Relaxed surfaces of Ba3Al5 (P63/mmc)

Miller indices refer to the conventional cell with roughly a = 6.4 Å, c = 13.7 Å. A slab's termination, or an adsorbate's site, needn't be the most stable one. Unless it was free, the lattice is the bulk crystal's, which may come from another functional.

A (0001) slab (20 Al and 12 Ba atoms), relaxed in r2SCAN:
32
Lattice="6.3783 0 0 0 11.0476 0 0 0 29.4765" pbc="T T F"
Ba 0 11.023 8.296
Ba 0 7.113 9.201
Al 3.189 9.407 9.202
Ba 3.189 2.111 9.438
Al 0 3.593 9.901
Al 3.189 7.364 11.105
Al 1.898 4.9 11.24
Al 4.48 4.9 11.24
Al 1.499 10.165 11.229
Al 4.879 10.165 11.229
Al 0 1.388 11.422
Al 0 3.742 12.789
Ba 0 7.375 12.899
Ba 3.189 1.895 13.127
Al 3.189 9.215 13.121
Ba 3.189 5.818 14.702
Ba 0 10.754 14.775
Ba 0 3.629 16.349
Al 0 7.357 16.355
Ba 3.189 9.197 16.577
Al 3.189 1.782 16.688
Al 3.189 4.135 18.055
Al 1.291 0.624 18.236
Al 5.087 0.624 18.236
Al 1.69 6.407 18.247
Al 4.688 6.407 18.247
Al 0 9.207 18.372
Al 3.189 1.93 19.576
Ba 0 3.413 20.039
Al 0 7.165 20.274
Ba 3.189 9.458 20.276
Ba 3.189 5.548 21.18

A (0001) slab (10 Al and 6 Ba atoms), relaxed in r2SCAN with the first 8 atoms held:
16
Lattice="6.3783 0 0 -3.1892 5.5238 0 0 0 27.8368" pbc="T T F"
Al 0 1.512 11.319
Al -1.88 4.768 11.319
Al 1.88 4.768 11.319
Al 0 3.683 12.885
Ba 3.189 1.841 13.099
Ba 0 0 14.738
Ba 0 3.683 16.378
Al 3.189 1.841 16.591
Ba 0 0 8.179
Ba 3.189 1.841 9.56
Al 0 3.683 9.639
Al 1.309 0.756 18.148
Al 5.069 0.756 18.148
Al 3.189 4.012 18.148
Al 3.189 1.841 19.592
Ba 0 3.683 20.054
